Relaxed point defects in MgZr3C2N2 (R-3m)

Each is one defect in a periodic cell, named by the atoms that it adds and removes. Nearby atoms may have rearranged, and its site needn't be the most stable one. Unless it was free, the lattice is the bulk crystal's, which may come from another functional.

Cu in place of one Mg atom (C18CuMg8N18Zr27), relaxed in r2SCAN:
72
Lattice="9.827 0 0 -4.9135 -8.5104 0 13.1026 7.5648 -10.6006" pbc="T T T"
Mg 11.494 -0.946 -10.598
Mg 9.842 1.917 -10.598
Mg 18.016 4.728 -10.597
Cu 8.503 -0.765 -10.491
N 13.1 -1.89 -9.265
N 11.469 0.948 -9.27
N 14.748 0.942 -9.276
N 18.023 0.996 -9.259
N 9.827 3.78 -9.265
N 13.103 3.791 -9.276
N 16.377 3.781 -9.264
N 14.787 6.599 -9.259
N 6.493 -1.925 -9.226
Zr 9.829 0.001 -8.077
Zr 13.105 0 -8.067
Zr 16.389 -0.018 -8.107
Zr 11.466 2.839 -8.067
Zr 14.743 2.838 -8.071
Zr 18.015 2.833 -8.068
Zr 13.093 5.692 -8.107
Zr 16.375 5.674 -8.068
Zr 19.646 5.669 -8.063
C 8.191 -0.944 -6.692
C 11.466 -0.943 -6.668
C 14.737 -0.944 -6.675
C 9.829 1.891 -6.668
C 13.102 1.891 -6.681
C 16.377 1.891 -6.675
C 11.464 4.724 -6.675
C 14.74 4.727 -6.675
C 18.014 4.727 -6.663
Zr 3.27 -1.889 -5.292
Zr 6.554 -1.89 -5.295
Zr 9.824 -1.892 -5.3
Zr 8.187 0.943 -5.3
Zr 11.46 0.943 -5.294
Zr 14.742 0.938 -5.31
Zr 9.827 3.776 -5.292
Zr 13.097 3.787 -5.31
Zr 16.374 3.78 -5.301
C -0.007 -5.678 -3.943
C 3.275 -5.672 -3.93
C 6.55 -5.674 -3.923
C 1.638 -2.838 -3.929
C 4.913 -2.837 -3.921
C 8.183 -2.839 -3.934
C 3.274 -0.001 -3.923
C 6.546 -0.005 -3.934
C 9.824 -0.002 -3.906
Zr -1.643 -6.622 -2.536
Zr 1.63 -6.619 -2.536
Zr 4.9 -6.634 -2.494
Zr -0.004 -3.789 -2.536
Zr 3.273 -3.784 -2.531
Zr 6.553 -3.783 -2.532
Zr 1.618 -0.95 -2.494
Zr 4.914 -0.944 -2.532
Zr 8.204 -0.937 -2.495
N 9.823 -1.959 -1.377
N 8.129 0.976 -1.377
N -3.236 -7.542 -1.336
N 1.636 -4.729 -1.338
N 4.91 -4.732 -1.328
N 8.185 -4.729 -1.337
N 3.271 -1.892 -1.328
N 6.555 -1.889 -1.325
N 4.91 0.942 -1.337
Mg 0 -5.674 -0.004
Mg 3.271 -5.679 -0.005
Mg 1.631 -2.838 -0.005
Mg 8.197 -2.818 -0.001
Mg 6.572 -0.002 -0.001

Cu in place of one Zr atom (C18CuMg9N18Zr26), relaxed in r2SCAN:
72
Lattice="9.827 0 0 -4.9135 -8.5104 0 13.1026 7.5648 -10.6006" pbc="T T T"
Mg 13.106 1.893 -10.591
Mg 16.38 1.903 -10.584
Mg 19.649 1.896 -10.595
Mg 14.752 4.723 -10.584
Mg 18.008 4.723 -10.583
Mg 16.38 7.558 -10.595
N 11.465 0.946 -9.27
N 16.377 3.782 -9.263
N 21.292 6.62 -9.286
N 9.838 -1.894 -9.243
N 13.092 -1.893 -9.245
N 8.192 0.956 -9.243
N 14.738 0.957 -9.24
N 9.82 3.774 -9.245
N 13.111 3.774 -9.24
Zr 9.82 -0.004 -8.084
Zr 13.109 -0.01 -8.076
Zr 16.378 0.005 -8.076
Zr 11.46 2.847 -8.076
Zr 14.743 2.838 -8.057
Zr 18.018 2.837 -8.052
Zr 13.106 5.671 -8.076
Zr 16.379 5.675 -8.052
Zr 19.649 5.671 -8.064
C 8.187 -0.947 -6.679
C 11.47 -0.947 -6.67
C 14.737 -0.95 -6.679
C 9.829 1.896 -6.67
C 13.1 1.89 -6.662
C 16.379 1.895 -6.669
C 11.459 4.727 -6.679
C 14.744 4.726 -6.669
C 18.018 4.729 -6.662
Zr 1.634 -4.73 -5.27
Zr 4.917 -4.73 -5.274
Zr 8.188 -4.723 -5.272
Zr 3.275 -1.887 -5.274
Zr 6.55 -1.892 -5.304
Zr 9.828 -1.891 -5.296
Zr 4.918 0.942 -5.272
Zr 8.19 0.946 -5.296
Zr 11.46 0.943 -5.281
C 8.188 -2.862 -3.969
C 6.529 0.012 -3.969
C 9.846 0.011 -3.969
C -0.007 -5.678 -3.93
C 3.276 -5.684 -3.92
C 6.558 -5.676 -3.931
C 1.629 -2.831 -3.92
C 4.922 -2.832 -3.921
C 3.277 0.007 -3.931
Cu 8.185 -0.948 -3.132
Zr 1.68 -6.652 -2.48
Zr 4.871 -6.652 -2.482
Zr -1.638 -6.619 -2.527
Zr 3.277 -3.782 -2.506
Zr -0.008 -3.729 -2.48
Zr 6.56 -3.729 -2.484
Zr 1.588 -0.966 -2.482
Zr 4.964 -0.965 -2.484
N 3.276 -7.43 -1.256
N 1.639 -4.727 -1.341
N 4.913 -4.728 -1.342
N 8.189 -4.718 -1.331
N 0.117 -1.958 -1.256
N 6.437 -1.957 -1.257
N 3.276 -1.892 -1.342
N 4.922 0.941 -1.331
N 11.456 0.94 -1.333
Mg 8.187 -2.741 -0.071
Mg 6.633 -0.05 -0.071
Mg 9.744 -0.048 -0.073

Cu in place of one C atom (C17CuMg9N18Zr27), relaxed in r2SCAN:
72
Lattice="9.827 0 0 -4.9135 -8.5104 0 13.1026 7.5648 -10.6006" pbc="T T T"
Mg 18.025 4.733 -10.582
N 6.568 -1.882 -9.272
N 9.812 -1.881 -9.277
N 8.19 0.928 -9.277
N 11.469 0.948 -9.301
N 14.735 0.949 -9.289
N 9.827 3.781 -9.276
N 13.103 3.776 -9.289
N 16.377 3.782 -9.276
N 18.015 6.62 -9.276
Zr 9.939 0.065 -8.217
Zr 16.266 0.064 -8.213
Zr 13.102 5.545 -8.213
Zr 13.104 -0.013 -8.024
Zr 11.454 2.844 -8.024
Zr 14.752 2.843 -8.027
Zr 18.016 2.839 -8.047
Zr 16.38 5.672 -8.047
Zr 19.652 5.672 -8.046
Cu 8.194 -0.943 -6.655
C 11.465 -0.947 -6.685
C 14.74 -0.947 -6.686
C 9.825 1.892 -6.685
C 13.102 1.891 -6.683
C 16.38 1.892 -6.683
C 11.464 4.728 -6.686
C 14.742 4.729 -6.683
C 18.016 4.728 -6.678
Zr 8.189 -4.719 -5.301
Zr 13.102 -1.886 -5.306
Zr 4.921 0.942 -5.301
Zr 11.456 0.94 -5.303
Zr 9.831 3.779 -5.306
Zr 16.374 3.78 -5.301
Zr 6.439 -1.956 -5.19
Zr 9.941 -1.957 -5.184
Zr 8.189 1.077 -5.184
C -0.002 -5.675 -3.906
C 3.274 -5.674 -3.915
C 6.554 -5.674 -3.91
C 1.636 -2.838 -3.915
C 4.914 -2.837 -3.915
C 8.189 -2.831 -3.919
C 3.276 0.003 -3.91
C 6.557 -0.003 -3.919
C 9.821 -0.004 -3.921
Zr -1.639 -6.62 -2.572
Zr 1.622 -6.618 -2.512
Zr 4.931 -6.619 -2.512
Zr -0.007 -3.796 -2.512
Zr 3.28 -3.78 -2.519
Zr 6.555 -3.797 -2.531
Zr 1.647 -0.931 -2.512
Zr 4.903 -0.936 -2.531
Zr 8.189 -0.945 -2.539
N 3.274 -7.56 -1.314
N 1.648 -4.722 -1.319
N 4.905 -4.724 -1.327
N 8.185 -4.717 -1.319
N 0.003 -1.895 -1.314
N 3.275 -1.9 -1.327
N 6.547 -1.894 -1.313
N 4.921 0.937 -1.319
N 11.456 0.941 -1.332
Mg -0.009 -5.679 -0.005
Mg 3.285 -5.633 -0.026
Mg 6.55 -5.624 -0.026
Mg 1.678 -2.849 -0.026
Mg 8.14 -2.842 -0.034
Mg 3.318 -0.025 -0.026
Mg 6.522 -0.039 -0.034
Mg 9.817 -0.006 -0.016

Cu in place of one N atom (C18CuMg9N17Zr27), relaxed in r2SCAN:
72
Lattice="9.827 0 0 -4.9135 -8.5104 0 13.1026 7.5648 -10.6006" pbc="T T T"
Mg 11.47 -0.939 -10.587
Mg 8.538 -0.744 -10.595
Mg 14.397 -0.742 -10.598
Mg 9.836 1.892 -10.587
Mg 13.101 1.89 -10.589
Mg 16.381 1.885 -10.598
Mg 11.47 4.328 -10.598
Mg 14.737 4.733 -10.598
Mg 18.027 4.734 -10.597
Cu 21.292 6.619 -10.256
N 9.852 -1.879 -9.255
N 13.084 -1.88 -9.257
N 8.212 0.961 -9.255
N 14.725 0.962 -9.256
N 9.828 3.761 -9.257
N 13.109 3.761 -9.256
N 16.382 3.784 -9.26
N 11.468 0.947 -9.24
Zr 14.743 2.838 -8.06
Zr 18.023 2.836 -8.058
Zr 16.381 5.68 -8.058
Zr 9.844 0.01 -8.001
Zr 13.094 0.009 -8.003
Zr 16.383 0.08 -8.019
Zr 11.469 2.825 -8.003
Zr 13.174 5.637 -8.019
Zr 19.591 5.637 -8.02
C 8.184 -0.949 -6.687
C 14.753 -0.949 -6.691
C 16.382 1.875 -6.685
C 11.468 4.74 -6.691
C 14.728 4.739 -6.685
C 18.035 4.739 -6.682
C 11.469 -0.941 -6.65
C 9.833 1.892 -6.65
C 13.103 1.891 -6.648
Zr 1.643 -4.725 -5.291
Zr 4.915 -4.728 -5.283
Zr 8.192 -4.727 -5.282
Zr 3.276 -1.89 -5.283
Zr 6.556 -1.888 -5.311
Zr 9.83 -1.886 -5.271
Zr 4.916 0.948 -5.282
Zr 8.196 0.946 -5.271
Zr 11.467 0.947 -5.277
C 0.015 -5.665 -3.919
C 3.276 -5.676 -3.911
C 6.546 -5.661 -3.907
C 1.636 -2.836 -3.911
C 4.924 -2.831 -3.901
C 8.193 -2.836 -3.902
C 3.284 -0.011 -3.907
C 6.554 0.002 -3.902
C 9.825 -0.001 -3.9
Zr 1.639 -6.608 -2.55
Zr 0.011 -3.787 -2.55
Zr 6.545 -3.784 -2.553
Zr 4.909 -0.95 -2.553
Zr -1.635 -6.618 -2.548
Zr 4.917 -6.605 -2.544
Zr 3.28 -3.78 -2.519
Zr 1.651 -0.95 -2.544
Zr 8.19 -0.945 -2.501
N 3.28 -7.585 -1.252
N -3.234 -7.541 -1.33
N -0.037 -7.537 -1.328
N -1.632 -4.774 -1.328
N 1.638 -4.728 -1.325
N 4.918 -4.73 -1.323
N -0.015 -1.878 -1.252
N 3.277 -1.886 -1.323
N 6.579 -1.875 -1.25
